Relaxed surfaces of VPO4 (Cmcm)

Miller indices refer to the conventional cell with roughly a = 5.2 Å, b = 7.8 Å, c = 6.3 Å. A slab's termination, or an adsorbate's site, needn't be the most stable one. Unless it was free, the lattice is the bulk crystal's, which may come from another functional.

A (011) slab with H2O added as an adsorbate (2 H, 33 O, 8 P and 8 V atoms), relaxed in r2SCAN with the first 16 atoms held:
51
Lattice="5.2555 0 0 0 10.0058 0 0 0 23.9918" pbc="T T F"
O 2.701 1.537 5.778
O 1.403 8.916 6.123
O 3.922 8.871 6.123
O 2.598 6.703 6.183
P 2.651 8.198 6.629
V 0.022 9.849 7.031
P 2.661 1.832 7.212
V 2.482 5.185 7.297
O 2.669 3.363 7.539
O 1.365 1.246 7.937
O 3.95 1.237 7.964
O 2.65 8.275 8.174
O 0.003 3.703 8.463
O 3.914 5.834 8.526
O 1.197 5.872 8.536
O 0.009 8.64 8.577
P 5.182 5.093 9.062
V 0.007 1.956 9.39
V 2.608 7.086 9.581
P 5.235 8.871 10.063
O 0.001 0.347 10.4
O 5.225 5.162 10.557
O 1.282 8.173 10.623
O 3.994 8.185 10.719
O 1.355 2.672 10.949
O 3.894 2.688 10.951
O 2.592 5.759 10.953
O 2.655 0.523 11.155
P 2.637 1.992 11.546
V 0.008 3.868 12.019
V 2.467 8.886 12.092
P 2.706 5.759 12.452
O 3.973 5.093 12.928
O 0.801 9.257 12.882
O 1.42 5.038 13.018
O 2.584 2.15 13.07
O 2.551 7.148 13.133
O 5.231 2.793 13.564
O 4.011 9.818 14.21
P 0.204 9.31 14.301
V 0.946 6.125 14.573
V 2.657 1.414 14.813
O 0.179 7.819 14.823
O 1.167 0.151 15.148
P 0.019 3.146 15.064
O 5.095 4.686 15.326
H 3.38 5.278 15.47
O 1.412 2.806 15.615
O 4.096 2.397 15.703
O 2.42 5.338 15.693
H 2.154 4.396 15.878

A (011) slab with H2O added as an adsorbate (2 H, 33 O, 8 P and 8 V atoms), relaxed in r2SCAN with the first 16 atoms held:
51
Lattice="5.2555 0 0 0 10.0058 0 0 0 23.9918" pbc="T T F"
O 2.701 1.537 5.778
O 1.403 8.916 6.123
O 3.922 8.871 6.123
O 2.598 6.703 6.183
P 2.651 8.198 6.629
V 0.022 9.849 7.031
P 2.661 1.832 7.212
V 2.482 5.185 7.297
O 2.669 3.363 7.539
O 1.365 1.246 7.937
O 3.95 1.237 7.964
O 2.65 8.275 8.174
O 0.003 3.703 8.463
O 3.914 5.834 8.526
O 1.197 5.872 8.536
O 0.009 8.64 8.577
P 5.179 5.093 9.055
V 5.251 1.956 9.366
V 2.596 7.076 9.605
P 5.243 8.881 10.06
O 5.236 0.348 10.423
O 5.205 5.195 10.555
O 1.254 8.194 10.691
O 3.977 8.192 10.682
O 1.332 2.716 10.795
O 3.876 2.722 10.797
O 2.588 5.71 10.97
O 2.606 0.556 11.062
P 2.609 2.039 11.408
V 5.231 3.848 11.938
V 2.618 8.924 12.062
P 2.603 5.788 12.483
O 2.6 2.266 12.904
O 1.33 5.053 13.015
O 3.883 5.056 13.007
O 2.613 7.216 13.012
O 5.225 2.58 13.32
O 1.272 9.675 13.492
O 3.958 9.681 13.498
O 5.238 7.525 13.582
P 5.24 8.971 14.033
V 2.599 1.057 14.413
V 5.236 5.759 14.405
P 5.224 2.632 14.856
O 1.219 1.898 15.371
O 3.99 1.872 15.374
O 5.203 4.081 15.362
O 5.248 9.077 15.579
H 0.058 8.124 15.976
O 0.123 6.64 16.062
H 0.157 6.097 16.855

A (011) slab (32 O, 8 P and 8 V atoms), relaxed in r2SCAN with the first 16 atoms held:
48
Lattice="5.2555 0 0 0 10.0058 0 0 0 23.9918" pbc="T T F"
O 2.701 1.537 5.778
O 1.403 8.916 6.123
O 3.922 8.871 6.123
O 2.598 6.703 6.183
P 2.651 8.198 6.629
V 0.022 9.849 7.031
P 2.661 1.832 7.212
V 2.482 5.185 7.297
O 2.669 3.363 7.539
O 1.365 1.246 7.937
O 3.95 1.237 7.964
O 2.65 8.275 8.174
O 0.003 3.703 8.463
O 3.914 5.834 8.526
O 1.197 5.872 8.536
O 0.009 8.64 8.577
P 5.179 5.092 9.051
V 0.003 1.945 9.362
V 2.592 7.093 9.601
P 5.246 8.872 10.067
O 5.237 0.343 10.418
O 5.194 5.178 10.553
O 1.253 8.184 10.702
O 3.978 8.187 10.696
O 1.351 2.69 10.799
O 3.881 2.693 10.791
O 2.563 5.7 10.944
O 2.609 0.528 11.075
P 2.62 2.005 11.426
V 5.224 3.785 11.895
V 2.634 8.932 12.131
P 2.553 5.785 12.447
O 2.638 2.236 12.916
O 1.291 5.041 12.975
O 3.83 5.007 12.958
O 2.635 7.175 13.033
O 0.018 2.597 13.319
O 1.327 9.638 13.529
O 3.997 9.634 13.555
O 0.039 7.515 13.948
V 5.113 5.693 14.202
P 0.035 9.043 14.28
V 2.653 1.027 14.461
P 0.024 2.676 14.863
O 5.225 4.171 15.308
O 1.297 2.005 15.369
O 4.032 1.958 15.372
O 0.078 9.337 15.714

A (011) slab with NH3 added as an adsorbate (3 H, 1 N, 32 O, 8 P and 8 V atoms), relaxed in r2SCAN with the first 16 atoms held:
52
Lattice="5.2555 0 0 0 10.0058 0 0 0 23.9918" pbc="T T F"
O 2.701 1.537 5.778
O 1.403 8.916 6.123
O 3.922 8.871 6.123
O 2.598 6.703 6.183
P 2.651 8.198 6.629
V 0.022 9.849 7.031
P 2.661 1.832 7.212
V 2.482 5.185 7.297
O 2.669 3.363 7.539
O 1.365 1.246 7.937
O 3.95 1.237 7.964
O 2.65 8.275 8.174
O 0.003 3.703 8.463
O 3.914 5.834 8.526
O 1.197 5.872 8.536
O 0.009 8.64 8.577
P 5.177 5.094 9.058
V 5.248 1.955 9.386
V 2.55 7.089 9.588
P 5.199 8.873 10.063
O 5.207 0.35 10.402
O 0.008 5.174 10.555
O 3.89 8.194 10.598
O 1.188 8.184 10.728
O 1.347 2.699 10.934
O 3.89 2.702 10.923
O 2.701 5.743 10.967
O 2.584 0.54 11.107
P 2.633 2.001 11.52
V 0.082 3.879 11.998
V 2.639 8.922 12.104
P 2.782 5.787 12.468
O 4.363 9.137 12.848
O 2.646 2.138 13.037
O 1.641 4.859 13.022
O 4.166 5.369 12.995
O 2.319 7.145 13.071
O 5.194 2.795 13.51
O 1.303 9.732 13.927
P 5.113 9.212 14.187
V 0.73 6.055 14.339
V 2.706 1.349 14.772
O 5.19 7.757 14.753
P 5.247 3.026 15.035
O 4.222 0.067 15.1
O 0.241 4.531 15.368
H 3.009 6.944 15.469
O 1.15 2.18 15.585
O 3.875 2.673 15.614
H 2.861 5.325 15.734
N 2.348 6.206 15.704
H 2.006 6.373 16.644

A (011) slab (32 O, 8 P and 8 V atoms), relaxed in r2SCAN with the first 16 atoms held:
48
Lattice="5.2555 0 0 0 10.0058 0 0 0 23.9918" pbc="T T F"
O 2.701 1.537 5.778
O 1.403 8.916 6.123
O 3.922 8.871 6.123
O 2.598 6.703 6.183
P 2.651 8.198 6.629
V 0.022 9.849 7.031
P 2.661 1.832 7.212
V 2.482 5.185 7.297
O 2.669 3.363 7.539
O 1.365 1.246 7.937
O 3.95 1.237 7.964
O 2.65 8.275 8.174
O 0.003 3.703 8.463
O 3.914 5.834 8.526
O 1.197 5.872 8.536
O 0.009 8.64 8.577
P 5.177 5.093 9.056
V 0.001 1.949 9.381
V 2.546 7.097 9.589
P 5.184 8.87 10.064
O 5.211 0.348 10.404
O 0.012 5.17 10.555
O 3.871 8.204 10.592
O 1.166 8.174 10.739
O 1.372 2.692 10.918
O 3.911 2.693 10.897
O 2.716 5.774 10.984
O 2.592 0.535 11.124
P 2.658 2 11.52
V 0.113 3.845 11.969
V 2.582 8.931 12.136
P 2.756 5.777 12.485
O 4.306 9.074 12.871
O 2.689 2.173 13.025
O 1.646 4.808 12.986
O 4.167 5.388 12.994
O 2.238 7.093 13.137
O 5.227 2.808 13.505
O 1.31 9.73 13.798
V 0.528 6.089 14.135
P 5.14 9.222 14.157
V 2.856 1.454 14.8
O 0.004 7.792 14.769
P 0.103 3.097 15.022
O 4.324 0.145 15.067
O 0.357 4.621 15.287
O 1.272 2.27 15.558
O 4.004 2.743 15.643
